Relaxed surfaces of C3Ta4Pd2 (P-3m1)

Miller indices refer to the conventional cell with roughly a = 3.1 Å, c = 13.9 Å. A slab's termination, or an adsorbate's site, needn't be the most stable one. Unless it was free, the lattice is the bulk crystal's, which may come from another functional.

A (0001) slab (3 C, 2 Pd and 4 Ta atoms), relaxed in RPBE:
9
Lattice="3.135 0 0 -1.5675 2.715 0 0 0 26.8514" pbc="T T F"
Pd 1.567 0.905 7.481
Ta 0 0 9.561
C 0 1.81 10.779
Ta 1.567 0.905 12.079
C 0 0 13.426
Ta 0 1.81 14.773
C 1.567 0.905 16.073
Ta 0 0 17.29
Pd 0 1.81 19.371

A (0001) slab with CO added as an adsorbate (10 C, 1 O, 6 Pd and 12 Ta atoms), relaxed in RPBE with the first 18 atoms held:
29
Lattice="0 5.4299 0 -4.7025 2.715 0 0 0 26.8514" pbc="T T F"
Pd -1.567 0.905 6.231
Pd -3.135 3.62 6.231
Pd 0 3.62 6.231
Ta 0 0 8.311
Ta -1.567 2.715 8.311
Ta -3.135 5.43 8.311
C -3.135 1.81 9.529
C 0 1.81 9.529
C -1.567 4.525 9.529
Ta -1.567 0.905 10.829
Ta -3.135 3.62 10.829
Ta 0 3.62 10.829
C 0 0 12.176
C -1.567 2.715 12.176
C -3.135 5.43 12.176
Ta -3.135 1.81 13.523
Ta 0 1.81 13.523
Ta -1.567 4.525 13.523
C -1.569 0.906 14.823
C -3.135 3.618 14.823
C -4.701 6.336 14.823
Ta -4.697 2.712 16.035
Ta -1.574 2.711 16.035
Ta -3.135 5.437 16.035
Pd -4.702 4.525 18.108
Pd -1.566 4.525 18.108
Pd -3.135 7.239 18.291
C -3.156 7.227 20.258
O -3.171 7.215 21.412

A (0001) slab with CO added as an adsorbate (10 C, 1 O, 6 Pd and 12 Ta atoms), relaxed in RPBE with the first 18 atoms held:
29
Lattice="0 5.4299 0 -4.7025 2.715 0 0 0 26.8514" pbc="T T F"
Pd -1.567 0.905 6.231
Pd -3.135 3.62 6.231
Pd 0 3.62 6.231
Ta 0 0 8.311
Ta -1.567 2.715 8.311
Ta -3.135 5.43 8.311
C -3.135 1.81 9.529
C 0 1.81 9.529
C -1.567 4.525 9.529
Ta -1.567 0.905 10.829
Ta -3.135 3.62 10.829
Ta 0 3.62 10.829
C 0 0 12.176
C -1.567 2.715 12.176
C -3.135 5.43 12.176
Ta -3.135 1.81 13.523
Ta 0 1.81 13.523
Ta -1.567 4.525 13.523
C -1.568 0.905 14.826
C -3.135 3.62 14.826
C 0 3.62 14.826
Ta 0 0.001 16.045
Ta -1.567 2.715 16.029
Ta -3.135 5.43 16.029
Pd -3.216 1.856 18.202
Pd -4.702 4.425 18.203
Pd -1.484 4.572 18.203
C 0 0.002 19.557
O -4.697 8.139 20.737

A (0001) slab with CO added as an adsorbate (10 C, 1 O, 6 Pd and 12 Ta atoms), relaxed in RPBE with the first 18 atoms held:
29
Lattice="0 5.4299 0 -4.7025 2.715 0 0 0 26.8514" pbc="T T F"
Pd -1.567 0.905 6.231
Pd -3.135 3.62 6.231
Pd 0 3.62 6.231
Ta 0 0 8.311
Ta -1.567 2.715 8.311
Ta -3.135 5.43 8.311
C -3.135 1.81 9.529
C 0 1.81 9.529
C -1.567 4.525 9.529
Ta -1.567 0.905 10.829
Ta -3.135 3.62 10.829
Ta 0 3.62 10.829
C 0 0 12.176
C -1.567 2.715 12.176
C -3.135 5.43 12.176
Ta -3.135 1.81 13.523
Ta 0 1.81 13.523
Ta -1.567 4.525 13.523
C -1.569 0.906 14.833
C -3.136 3.619 14.823
C 0 3.621 14.823
Ta 0 0 16.045
Ta -1.566 2.724 16.033
Ta -3.142 5.424 16.033
Pd -3.124 1.803 18.12
Pd -0.036 1.675 18.226
Pd -1.469 4.624 18.226
C -0.631 0.364 19.777
O -0.565 0.326 20.943
